Relaxed point defects in Ti2Sn3O10 (P-421m)

Each is one defect in a periodic cell, named by the atoms that it adds and removes. Nearby atoms may have rearranged, and its site needn't be the most stable one. Unless it was free, the lattice is the bulk crystal's, which may come from another functional.

One O vacancy (O79Sn24Ti16, charge +2), loosely relaxed in r2SCAN+rVV10:
119
Lattice="9.3584 0 0 0 9.3584 0 0 0 15.5417" pbc="T T T"
O 3.265 0.893 0.74
O 7.872 0.855 0.747
Ti 9.141 2.134 0.708
Ti 4.672 2.318 0.699
O 6.11 3.752 0.748
O 3.159 5.503 0.735
O 7.913 5.602 0.736
Ti 0 7 0.715
Ti 4.665 7.02 0.709
O 1.413 8.445 0.746
O 6.083 8.42 0.736
O 5.595 1.389 2.147
O 0.972 1.479 2.104
O 3.689 3.294 2.147
O 8.505 3.31 2.102
O 0.953 6.028 2.143
O 8.41 7.933 2.144
Ti 2.332 0.004 2.188
Ti 7.009 4.682 2.187
O 5.574 6.066 2.164
O 3.731 7.91 2.163
Ti 6.96 9.298 2.243
Ti 2.487 4.808 2.391
O 3.231 0.885 3.697
O 7.923 0.904 3.672
Sn 4.669 2.334 3.74
Sn 0.017 2.359 3.726
O 1.469 3.811 3.705
O 6.131 3.764 3.688
O 7.906 5.571 3.698
Sn 9.352 7.008 3.742
O 1.426 8.468 3.688
O 6.141 8.479 3.734
O 3.274 5.61 3.797
Sn 4.719 7.058 3.764
O 0.912 1.447 5.335
O 5.594 1.434 5.34
O 3.764 3.253 5.343
O 8.465 3.252 5.337
Sn 7.018 4.67 5.339
O 0.914 6.105 5.344
O 5.598 6.114 5.346
O 3.774 7.937 5.346
O 8.453 7.934 5.34
Sn 2.329 9.356 5.338
Sn 7.058 0.04 5.357
Sn 2.307 4.648 5.408
O 6.119 8.459 6.942
O 3.242 0.911 6.951
O 7.934 0.915 6.974
Sn -0.001 2.338 6.972
Sn 4.68 2.334 6.964
O 1.424 3.764 6.998
O 6.109 3.768 6.952
O 3.256 5.596 6.957
O 7.93 5.583 6.952
Sn 4.69 7.029 6.965
Sn 9.351 7.02 6.966
O 1.427 8.45 6.953
Sn 2.341 -0.001 8.57
O 0.905 1.422 8.58
O 5.587 1.426 8.58
O 8.44 3.244 8.58
O 3.776 3.256 8.578
Sn 2.363 4.704 8.572
Sn 7.018 4.68 8.569
O 0.915 6.118 8.58
O 5.592 6.117 8.583
O 3.777 7.931 8.582
O 8.444 7.927 8.582
Sn 7.003 9.344 8.571
O 3.247 0.91 10.195
O 7.932 0.915 10.177
Sn 4.679 2.338 10.188
Sn 9.355 2.337 10.183
O 1.423 3.762 10.155
O 6.109 3.769 10.198
O 3.255 5.593 10.199
O 7.93 5.584 10.195
Sn 4.687 7.028 10.196
Sn 9.355 7.02 10.191
O 1.43 8.449 10.198
O 6.117 8.46 10.211
Sn 2.304 4.643 11.741
Sn 2.336 0.002 11.796
Sn 7.058 0.037 11.783
O 5.577 1.45 11.845
O 0.9 1.464 11.846
O 3.771 3.228 11.837
O 8.483 3.239 11.847
Sn 7.022 4.675 11.796
O 0.892 6.111 11.837
O 5.59 6.138 11.842
O 3.797 7.926 11.844
O 8.468 7.916 11.844
Ti 4.679 2.332 13.331
O 3.31 5.643 13.287
Ti 9.356 7.008 13.337
Ti 4.746 7.079 13.319
O 3.274 0.931 13.399
O 7.96 0.937 13.424
Ti 0.02 2.358 13.351
O 6.087 3.734 13.396
O 1.431 3.769 13.422
O 7.95 5.613 13.399
O 1.394 8.43 13.4
O 6.097 8.437 13.363
Ti 2.498 4.821 14.641
Ti 2.33 0 14.821
O 5.578 1.416 14.811
O 0.933 1.471 14.847
O 3.734 3.272 14.816
O 8.487 3.269 14.844
Ti 7.013 4.678 14.824
O 0.932 6.073 14.809
O 5.561 6.091 14.801
O 3.753 7.9 14.8
O 8.437 7.914 14.809
Ti 6.99 9.292 14.797

One Ti vacancy (O80Sn24Ti15, charge -4), loosely relaxed in r2SCAN+rVV10:
119
Lattice="9.3584 0 0 0 9.3584 0 0 0 15.5417" pbc="T T T"
O 7.86 0.842 0.744
O 3.274 0.909 0.725
Ti 4.678 2.339 0.723
O 1.5 3.839 0.743
O 6.086 3.772 0.725
O 3.266 5.607 0.733
O 7.926 5.614 0.724
Ti 0.001 7.021 0.722
Ti 4.677 7.02 0.743
O 1.432 8.425 0.725
O 6.093 8.432 0.732
Ti 7.038 0.02 2.14
Ti 2.319 4.659 2.14
Ti 2.292 0.049 2.179
O 5.617 1.422 2.166
O 3.742 3.257 2.166
Ti 7.068 4.632 2.179
O 0.917 6.081 2.166
O 5.603 6.096 2.164
O 3.758 7.943 2.164
O 8.442 7.957 2.167
O 1.05 1.291 2.346
O 8.311 3.392 2.346
O 7.909 0.891 3.721
Sn -0.001 2.341 3.655
O 1.452 3.789 3.722
O 3.245 5.585 3.742
Sn 4.681 7.018 3.741
O 6.115 8.454 3.742
O 3.323 0.845 3.757
Sn 4.681 2.34 3.75
O 6.037 3.835 3.758
O 7.863 5.664 3.758
Sn 0.001 7.019 3.75
O 1.497 8.376 3.757
Sn 2.34 0.001 5.326
O 0.906 1.434 5.347
O 8.454 3.246 5.348
Sn 2.344 4.684 5.323
Sn 7.021 4.678 5.326
Sn 7.017 9.356 5.323
O 5.61 1.452 5.378
O 3.75 3.228 5.378
O 0.888 6.088 5.378
O 5.586 6.112 5.391
O 3.775 7.925 5.39
O 8.473 7.951 5.378
Sn 0.002 2.34 6.949
O 3.25 0.906 6.966
O 7.927 0.909 6.96
Sn 4.68 2.34 6.97
O 1.434 3.772 6.96
O 6.111 3.774 6.967
O 3.243 5.583 6.969
O 7.925 5.589 6.966
Sn 0.001 7.019 6.97
Sn 4.681 7.019 6.978
O 1.436 8.449 6.967
O 6.118 8.456 6.969
Sn 2.338 0.003 8.573
Sn 7.027 0.008 8.573
O 0.905 1.436 8.577
O 5.589 1.435 8.578
O 3.771 3.245 8.578
O 8.457 3.244 8.578
Sn 2.334 4.673 8.573
Sn 7.023 4.676 8.573
O 0.906 6.11 8.578
O 5.588 6.111 8.585
O 3.773 7.927 8.585
O 8.455 7.929 8.578
O 3.255 0.907 10.169
O 7.923 0.905 10.179
Sn 0.002 2.34 10.232
Sn 4.68 2.34 10.206
O 1.437 3.776 10.179
O 6.107 3.773 10.169
O 3.247 5.586 10.169
O 7.926 5.593 10.169
Sn 0.001 7.019 10.206
Sn 4.68 7.019 10.222
O 1.435 8.445 10.169
O 6.114 8.453 10.169
Sn 2.337 0.004 11.804
O 0.903 1.438 11.81
O 5.592 1.455 11.802
O 3.767 3.224 11.801
O 8.458 3.242 11.81
Sn 2.352 4.691 11.809
Sn 7.023 4.676 11.805
O 0.885 6.106 11.802
O 5.583 6.116 11.799
O 3.777 7.923 11.799
O 8.475 7.933 11.802
Sn 7.009 9.348 11.809
O 3.338 0.909 13.349
O 6.02 3.772 13.348
O 7.927 5.68 13.348
O 1.432 8.36 13.349
O 7.943 0.925 13.367
Ti 4.681 2.34 13.363
O 1.417 3.756 13.368
O 3.279 5.619 13.368
Ti 0 7.019 13.363
Ti 4.68 7.021 13.419
O 6.081 8.42 13.367
Ti 9.356 2.343 13.489
O 1.003 1.336 14.625
O 8.352 3.347 14.622
Ti 2.276 0.065 14.827
O 5.599 1.449 14.795
O 3.761 3.232 14.795
Ti 7.076 4.623 14.829
O 0.891 6.1 14.795
O 5.583 6.115 14.789
O 3.777 7.922 14.791
O 8.468 7.939 14.795
Ti 7.058 0.039 14.857
Ti 2.303 4.642 14.855

One Ti vacancy (O80Sn24Ti15, charge -3, atomic moments summing to 0.9 μB), loosely relaxed in r2SCAN+rVV10:
119
Lattice="9.3584 0 0 0 9.3584 0 0 0 15.5417" pbc="T T T"
O 7.86 0.841 0.748
O 3.275 0.91 0.725
Ti 4.678 2.339 0.725
O 1.5 3.839 0.747
O 6.085 3.77 0.725
O 3.271 5.611 0.733
O 7.928 5.615 0.725
Ti 0.001 7.021 0.725
Ti 4.677 7.02 0.746
O 1.43 8.424 0.725
O 6.088 8.428 0.733
Ti 7.039 0.021 2.152
Ti 2.288 0.052 2.191
O 5.615 1.421 2.163
O 3.744 3.259 2.163
Ti 7.071 4.628 2.191
Ti 2.318 4.659 2.152
O 0.919 6.083 2.163
O 5.605 6.095 2.159
O 3.756 7.944 2.159
O 8.44 7.955 2.163
O 1.045 1.296 2.333
O 8.316 3.386 2.334
O 3.318 0.847 3.75
O 7.908 0.89 3.717
Sn 0.001 2.34 3.661
O 1.452 3.791 3.717
O 3.245 5.585 3.736
Sn 4.681 7.018 3.745
O 1.494 8.381 3.75
O 6.115 8.454 3.737
Sn 4.68 2.34 3.754
O 6.042 3.833 3.75
O 7.865 5.659 3.75
Sn 0.001 7.019 3.754
Sn 2.339 0.002 5.33
O 0.907 1.433 5.343
O 8.453 3.246 5.343
Sn 2.345 4.685 5.327
Sn 7.021 4.678 5.33
Sn 7.016 9.355 5.327
O 5.61 1.452 5.374
O 3.75 3.229 5.374
O 0.889 6.089 5.373
O 5.586 6.112 5.386
O 3.774 7.926 5.385
O 8.472 7.95 5.374
Sn 0.002 2.34 6.949
O 3.25 0.906 6.965
O 7.927 0.909 6.958
Sn 4.68 2.34 6.97
O 1.433 3.772 6.958
O 6.111 3.774 6.966
O 3.244 5.584 6.969
O 7.925 5.59 6.965
Sn 0.001 7.019 6.97
Sn 4.681 7.019 6.978
O 1.436 8.449 6.966
O 6.117 8.455 6.969
Sn 2.338 0.004 8.573
Sn 7.028 0.008 8.573
O 0.905 1.436 8.578
O 5.589 1.434 8.579
O 3.771 3.246 8.579
O 8.456 3.244 8.578
Sn 2.333 4.673 8.573
Sn 7.023 4.677 8.573
O 0.906 6.11 8.579
O 5.589 6.111 8.586
O 3.772 7.928 8.586
O 8.455 7.929 8.579
O 3.254 0.908 10.173
O 7.923 0.905 10.183
Sn 0.001 2.34 10.227
Sn 4.68 2.34 10.202
O 1.437 3.776 10.183
O 6.107 3.772 10.174
O 3.247 5.586 10.174
O 7.927 5.593 10.174
Sn 0.001 7.019 10.202
Sn 4.68 7.02 10.217
O 1.434 8.445 10.174
O 6.114 8.453 10.174
Sn 2.335 0.006 11.8
O 0.901 1.44 11.816
O 5.59 1.456 11.81
O 3.769 3.224 11.809
O 8.459 3.24 11.817
Sn 2.351 4.69 11.806
Sn 7.024 4.675 11.8
O 0.885 6.109 11.81
O 5.583 6.116 11.804
O 3.776 7.923 11.804
O 8.475 7.931 11.809
Sn 7.01 9.349 11.806
O 3.336 0.911 13.355
O 7.945 0.927 13.372
Ti 4.68 2.34 13.353
O 1.414 3.754 13.372
O 6.022 3.77 13.354
O 3.28 5.619 13.372
O 7.929 5.677 13.354
Ti 0 7.019 13.353
Ti 4.679 7.021 13.402
O 1.43 8.363 13.355
O 6.08 8.419 13.372
Ti 9.357 2.342 13.475
O 1.006 1.334 14.625
O 8.35 3.349 14.622
Ti 2.279 0.062 14.825
O 5.601 1.445 14.795
O 3.759 3.235 14.795
Ti 7.075 4.624 14.827
O 0.895 6.099 14.795
O 5.586 6.113 14.784
O 3.774 7.925 14.785
O 8.464 7.94 14.795
Ti 7.06 0.04 14.86
Ti 2.301 4.64 14.859

One Sn vacancy (O80Sn23Ti16, charge -4), loosely relaxed in r2SCAN+rVV10:
119
Lattice="9.3584 0 0 0 9.3584 0 0 0 15.5417" pbc="T T T"
O 3.292 0.893 0.702
O 7.939 0.92 0.712
Ti 4.68 2.336 0.72
O 1.421 3.761 0.712
O 6.069 3.789 0.702
O 3.259 5.598 0.691
O 7.911 5.631 0.702
Ti 0.003 7.017 0.72
O 1.448 8.408 0.702
O 6.102 8.441 0.691
Ti 4.677 7.024 0.75
Ti 9.354 2.348 0.915
O 1.003 1.337 2.039
O 8.352 3.346 2.042
O 5.626 1.432 2.143
O 3.734 3.249 2.143
O 0.909 6.074 2.144
O 5.607 6.092 2.123
O 3.753 7.947 2.123
O 8.451 7.966 2.144
Ti 2.286 0.053 2.219
Ti 7.062 4.635 2.216
Ti 7.122 0.101 2.284
Ti 2.24 4.577 2.283
O 3.286 0.861 3.697
O 7.881 0.861 3.681
Sn 4.68 2.34 3.741
O 1.48 3.817 3.68
O 6.073 3.82 3.698
O 3.253 5.593 3.734
O 7.879 5.626 3.698
Sn 0 7.019 3.741
Sn 4.681 7.018 3.736
O 1.48 8.413 3.698
O 6.107 8.446 3.734
Sn 2.32 0.022 5.343
Sn 7.052 0.032 5.325
Sn 2.309 4.647 5.324
Sn 7.041 4.658 5.342
O 0.958 1.384 5.433
O 5.602 1.452 5.357
O 3.759 3.227 5.359
O 8.404 3.296 5.432
O 0.888 6.097 5.358
O 5.598 6.102 5.357
O 3.764 7.936 5.358
O 8.472 7.94 5.359
Sn 0.001 2.339 6.853
O 3.324 0.856 6.991
O 7.914 0.894 6.978
Sn 4.682 2.339 6.971
O 1.448 3.786 6.979
O 6.038 3.822 6.99
O 3.248 5.586 6.952
O 7.877 5.662 6.99
Sn 0.002 7.019 6.972
Sn 4.681 7.018 6.96
O 1.486 8.376 6.99
O 6.113 8.451 6.952
Sn 2.336 0.006 8.569
O 0.908 1.433 8.567
O 5.604 1.446 8.592
O 3.759 3.233 8.592
O 8.455 3.245 8.569
Sn 2.344 4.682 8.571
Sn 7.028 4.673 8.567
O 0.896 6.096 8.592
O 5.585 6.114 8.595
O 3.777 7.922 8.594
O 8.467 7.942 8.592
Sn 7.018 9.355 8.569
O 3.258 0.903 10.183
O 7.927 0.905 10.18
Sn 0.003 2.338 10.183
Sn 4.682 2.339 10.204
O 1.436 3.772 10.18
O 6.106 3.776 10.183
O 3.245 5.581 10.192
O 7.924 5.595 10.183
Sn 0.002 7.018 10.203
Sn 4.681 7.018 10.212
O 1.439 8.442 10.183
O 6.118 8.455 10.191
Sn 2.336 0.005 11.799
Sn 7.037 0.018 11.809
O 0.897 1.443 11.809
O 5.581 1.448 11.816
O 3.781 3.231 11.816
O 8.465 3.234 11.808
Sn 2.324 4.662 11.809
Sn 7.028 4.673 11.8
O 0.893 6.119 11.815
O 5.583 6.116 11.814
O 3.78 7.919 11.813
O 8.468 7.918 11.815
O 3.288 0.933 13.366
O 7.957 0.937 13.377
Ti 0.002 2.341 13.431
Ti 4.68 2.34 13.362
O 1.403 3.741 13.377
O 6.075 3.744 13.366
O 3.268 5.607 13.367
O 7.956 5.624 13.366
Ti 0.001 7.02 13.362
Ti 4.684 7.021 13.385
O 1.407 8.411 13.366
O 6.092 8.43 13.366
Ti 2.318 0.024 14.843
O 0.931 1.409 14.777
O 5.594 1.436 14.784
O 3.767 3.243 14.783
O 8.431 3.268 14.781
Ti 7.037 4.661 14.843
O 0.904 6.106 14.785
O 5.594 6.105 14.758
O 3.768 7.931 14.759
O 8.457 7.932 14.783
Ti 2.372 4.707 14.87
Ti 6.997 9.332 14.872

One Sn vacancy (O80Sn23Ti16, charge -3, atomic moments summing to 0.8 μB), loosely relaxed in r2SCAN+rVV10:
119
Lattice="9.3584 0 0 0 9.3584 0 0 0 15.5417" pbc="T T T"
O 3.291 0.896 0.705
O 7.94 0.922 0.716
Ti 4.68 2.337 0.72
O 1.419 3.759 0.716
O 6.069 3.785 0.705
O 3.261 5.6 0.695
O 7.914 5.631 0.705
Ti 0.003 7.017 0.72
Ti 4.677 7.025 0.746
O 1.445 8.408 0.705
O 6.1 8.439 0.694
Ti 9.355 2.347 0.909
O 1.004 1.337 2.038
O 8.352 3.346 2.041
O 5.627 1.431 2.147
O 3.733 3.25 2.146
O 0.91 6.072 2.147
O 5.61 6.089 2.122
O 3.75 7.95 2.122
O 8.449 7.967 2.147
Ti 2.286 0.053 2.219
Ti 7.063 4.635 2.217
Ti 7.122 0.101 2.287
Ti 2.239 4.577 2.287
O 3.279 0.865 3.701
O 7.885 0.865 3.687
Sn 4.679 2.34 3.743
O 1.476 3.814 3.687
O 6.079 3.816 3.702
O 3.253 5.593 3.726
O 7.883 5.62 3.701
Sn 0.001 7.019 3.743
Sn 4.681 7.019 3.731
O 1.476 8.42 3.702
O 6.107 8.446 3.726
Sn 2.331 0.011 5.343
Sn 7.042 0.022 5.325
Sn 2.319 4.657 5.325
Sn 7.031 4.669 5.341
O 0.951 1.39 5.42
O 5.601 1.45 5.356
O 3.76 3.229 5.357
O 8.413 3.287 5.416
O 0.891 6.098 5.356
O 5.594 6.105 5.354
O 3.767 7.932 5.354
O 8.47 7.94 5.357
Sn 0.004 2.338 6.88
O 3.31 0.865 6.982
O 7.917 0.899 6.968
Sn 4.681 2.339 6.97
O 1.442 3.782 6.969
O 6.054 3.813 6.981
O 3.248 5.586 6.953
O 7.886 5.646 6.981
Sn 0.002 7.018 6.969
Sn 4.681 7.018 6.962
O 1.476 8.39 6.982
O 6.114 8.451 6.953
Sn 2.338 0.004 8.571
O 0.91 1.432 8.569
O 5.602 1.445 8.588
O 3.76 3.234 8.587
O 8.455 3.245 8.569
Sn 2.344 4.681 8.57
Sn 7.026 4.673 8.571
O 0.897 6.098 8.588
O 5.587 6.113 8.591
O 3.777 7.923 8.592
O 8.466 7.939 8.587
Sn 7.018 9.356 8.57
O 3.257 0.904 10.184
O 7.928 0.906 10.18
Sn 0.003 2.339 10.186
Sn 4.681 2.339 10.203
O 1.435 3.772 10.18
O 6.106 3.775 10.184
O 3.244 5.581 10.192
O 7.925 5.594 10.184
Sn 0.002 7.019 10.203
Sn 4.682 7.017 10.211
O 1.438 8.443 10.184
O 6.118 8.455 10.192
Sn 2.337 0.005 11.8
Sn 7.037 0.017 11.809
O 0.898 1.443 11.813
O 5.58 1.448 11.82
O 3.782 3.231 11.819
O 8.465 3.234 11.813
Sn 2.324 4.662 11.809
Sn 7.027 4.673 11.799
O 0.893 6.119 11.82
O 5.582 6.117 11.817
O 3.78 7.919 11.816
O 8.468 7.918 11.819
O 3.288 0.934 13.371
O 7.958 0.938 13.381
Ti 0.002 2.342 13.418
Ti 4.68 2.34 13.354
O 1.402 3.74 13.381
O 6.074 3.743 13.37
O 3.27 5.607 13.37
O 7.956 5.625 13.37
Ti 0.001 7.019 13.354
Ti 4.683 7.021 13.376
O 1.406 8.411 13.37
O 6.091 8.429 13.37
Ti 2.317 0.024 14.837
O 0.932 1.409 14.779
O 5.595 1.434 14.788
O 3.766 3.245 14.787
O 8.429 3.27 14.781
Ti 7.037 4.661 14.837
O 0.907 6.104 14.788
O 5.596 6.103 14.76
O 3.766 7.933 14.761
O 8.454 7.934 14.787
Ti 2.374 4.709 14.868
Ti 6.995 9.331 14.869

One interstitial O atom (O81Sn24Ti16, charge -2), loosely relaxed in r2SCAN+rVV10:
121
Lattice="9.3584 0 0 0 9.3584 0 0 0 15.5417" pbc="T T T"
O 3.257 0.937 0.748
O 7.842 0.935 0.746
Ti 0.057 1.999 0.728
Ti 4.671 2.314 0.728
O 6.059 3.741 0.737
O 1.409 3.759 0.736
O 3.25 5.513 0.742
O 7.862 5.541 0.725
Ti 4.341 7.073 0.743
Ti 0.342 7.352 0.708
O 2.297 7.824 0.709
O 6.083 8.458 0.735
O 0.796 9.324 0.709
O 8.403 3.253 2.131
Ti 7.044 4.687 2.142
O 0.916 6.116 2.133
O 5.557 6.1 2.11
O 8.433 7.958 2.133
Ti 2.317 9.345 2.115
O 5.585 1.392 2.169
O 3.704 3.264 2.165
Ti 2.269 4.625 2.185
Ti 6.969 9.287 2.184
O 1.038 1.579 2.31
O 3.896 8.082 2.314
O 3.22 0.904 3.707
O 7.907 0.914 3.707
Sn 4.654 2.343 3.743
O 6.087 3.783 3.734
O 3.231 5.586 3.706
O 7.883 5.575 3.726
Sn 9.325 7.008 3.727
O 1.419 8.462 3.667
Sn 9.293 2.411 3.761
O 1.384 3.87 3.753
Sn 4.735 6.969 3.757
O 6.191 8.425 3.753
Sn 2.323 0.003 5.297
Sn 7.044 0.039 5.34
Sn 2.354 4.728 5.339
Sn 6.982 4.667 5.343
O 5.576 1.437 5.363
O 0.888 1.452 5.355
O 3.749 3.26 5.364
O 8.422 3.265 5.396
O 0.901 6.139 5.356
O 5.579 6.107 5.4
O 3.771 7.928 5.35
O 8.456 7.946 5.354
O 3.228 0.912 6.941
O 1.423 8.465 6.947
O 7.932 0.935 6.973
Sn 4.655 2.344 6.968
Sn 0.016 2.36 6.977
O 1.428 3.806 6.952
O 6.09 3.775 6.98
O 3.245 5.619 6.973
O 7.912 5.599 6.954
Sn 9.345 7.034 6.966
Sn 4.67 7.061 6.978
O 6.12 8.472 6.953
Sn 2.326 0.014 8.565
Sn 7.011 0.02 8.571
O 5.562 1.433 8.578
O 0.918 1.458 8.579
O 3.744 3.252 8.578
O 8.459 3.273 8.586
Sn 2.329 4.702 8.57
Sn 7.014 4.701 8.574
O 0.893 6.129 8.58
O 5.584 6.143 8.585
O 8.441 7.943 8.579
O 3.771 7.964 8.581
O 3.229 0.914 10.183
O 7.928 0.938 10.165
Sn 4.654 2.343 10.203
Sn 0.022 2.356 10.21
O 1.429 3.807 10.185
O 6.088 3.772 10.163
O 3.25 5.614 10.166
O 7.912 5.598 10.193
Sn 9.343 7.034 10.21
Sn 4.668 7.063 10.209
O 1.42 8.461 10.174
O 6.122 8.471 10.185
Sn 2.315 0.003 11.816
Sn 7.047 0.036 11.79
O 0.879 1.447 11.814
O 5.567 1.446 11.814
O 3.762 3.249 11.816
O 8.439 3.255 11.794
Sn 2.354 4.727 11.791
Sn 6.977 4.662 11.793
O 5.569 6.122 11.792
O 0.892 6.152 11.827
O 3.762 7.922 11.816
O 8.47 7.935 11.829
O 1.357 3.833 13.341
O 6.15 8.398 13.341
O 3.265 0.943 13.38
O 7.936 0.951 13.399
Ti 4.639 2.314 13.359
Ti 9.25 2.406 13.385
O 6.054 3.737 13.37
O 3.266 5.617 13.399
O 7.923 5.607 13.368
Ti 4.707 6.938 13.382
Ti 9.282 6.952 13.389
O 1.388 8.427 13.428
O 1.012 1.588 14.64
O 3.912 8.051 14.64
O 5.556 1.414 14.793
O 3.727 3.234 14.792
O 8.418 3.219 14.824
Ti 2.266 4.586 14.816
O 0.888 6.131 14.818
O 5.539 6.099 14.825
O 8.448 7.93 14.818
Ti 2.283 9.309 14.847
Ti 6.946 9.271 14.812
Ti 6.974 4.672 14.881

One interstitial Ti atom (O80Sn24Ti17, charge +4), loosely relaxed in r2SCAN+rVV10:
121
Lattice="9.3584 0 0 0 9.3584 0 0 0 15.5417" pbc="T T T"
O 8.068 0.752 0.582
O 1.287 8.605 0.582
Ti 0.004 2.594 0.747
O 6.076 3.788 0.733
O 3.28 5.57 0.733
Ti 9.354 6.766 0.748
O 3.313 0.916 0.807
Ti 4.728 2.393 0.799
O 1.407 3.838 0.757
O 7.95 5.521 0.757
Ti 4.627 6.966 0.799
O 6.042 8.441 0.807
O 0.919 1.445 2.14
O 5.682 1.446 2.128
O 3.673 7.911 2.128
O 8.436 7.913 2.14
Ti 2.231 0.056 2.246
O 8.373 3.245 2.182
O 3.746 3.275 2.178
O 0.984 6.113 2.183
O 5.61 6.082 2.178
Ti 7.125 9.303 2.245
Ti 2.389 4.674 2.297
Ti 6.967 4.685 2.296
O 3.224 0.878 3.679
O 7.94 0.863 3.705
O 1.435 3.801 3.699
O 6.103 3.786 3.723
O 3.254 5.572 3.724
O 7.921 5.557 3.699
O 1.416 8.495 3.705
O 6.133 8.48 3.678
Sn 0 2.336 3.775
Sn 4.694 2.296 3.768
Sn 9.355 7.022 3.775
Sn 4.662 7.062 3.767
O 3.757 3.222 5.335
O 8.427 3.243 5.343
O 0.93 6.114 5.343
O 5.6 6.135 5.335
Sn 2.335 0.012 5.375
O 5.599 1.418 5.355
O 0.921 1.451 5.354
Sn 2.346 4.669 5.38
Sn 7.01 4.688 5.38
O 3.758 7.939 5.355
O 8.435 7.907 5.355
Sn 7.021 9.345 5.375
O 3.257 0.905 6.968
O 7.94 0.897 6.966
Sn 4.672 2.342 6.976
Sn 9.343 2.349 6.976
O 1.413 3.781 6.968
O 6.084 3.785 6.967
O 3.272 5.573 6.967
O 7.943 5.576 6.967
Sn 0.013 7.008 6.976
Sn 4.685 7.016 6.976
O 1.416 8.46 6.967
O 6.099 8.453 6.968
Sn 2.335 0.008 8.579
O 0.928 1.449 8.576
O 5.604 1.425 8.576
O 3.751 3.219 8.597
O 8.427 3.237 8.593
Sn 2.346 4.672 8.573
Sn 7.011 4.685 8.573
O 0.929 6.12 8.592
O 5.606 6.139 8.597
O 3.752 7.933 8.576
O 8.428 7.909 8.576
Sn 7.021 9.35 8.579
O 3.259 0.879 10.229
O 7.967 0.881 10.208
Sn 0.016 2.332 10.17
Sn 4.694 2.294 10.176
O 1.415 3.792 10.206
O 6.075 3.768 10.182
O 3.282 5.59 10.182
O 7.942 5.565 10.206
Sn 9.34 7.025 10.169
Sn 4.663 7.064 10.176
O 1.389 8.475 10.209
O 6.099 8.479 10.23
Sn 2.28 0.004 11.804
O 3.785 3.224 11.824
O 8.407 3.203 11.821
Sn 2.378 4.697 11.752
Sn 6.98 4.66 11.752
O 5.572 6.134 11.823
O 0.951 6.154 11.82
Sn 7.078 9.355 11.806
O 0.893 1.499 11.867
O 5.648 1.48 11.874
O 3.71 7.878 11.874
O 8.464 7.858 11.866
O 3.316 0.926 13.343
Ti 4.691 2.417 13.271
Ti 0.029 2.556 13.279
Ti 9.328 6.802 13.279
Ti 4.667 6.941 13.271
O 6.041 8.431 13.343
O 1.389 3.83 13.354
O 6.056 3.77 13.387
O 7.969 5.527 13.355
O 3.301 5.587 13.387
O 8.094 0.782 13.51
O 1.263 8.576 13.51
Ti 9.357 -0.001 14.806
O 5.539 1.437 14.806
O 1.016 1.574 14.805
O 3.74 3.244 14.802
O 8.418 3.249 14.8
Ti 2.451 4.642 14.849
O 0.94 6.108 14.801
O 5.617 6.114 14.802
O 8.341 7.783 14.804
O 3.817 7.92 14.806
Ti 2.738 0.042 14.856
Ti 6.905 4.717 14.85
Ti 6.618 9.316 14.857
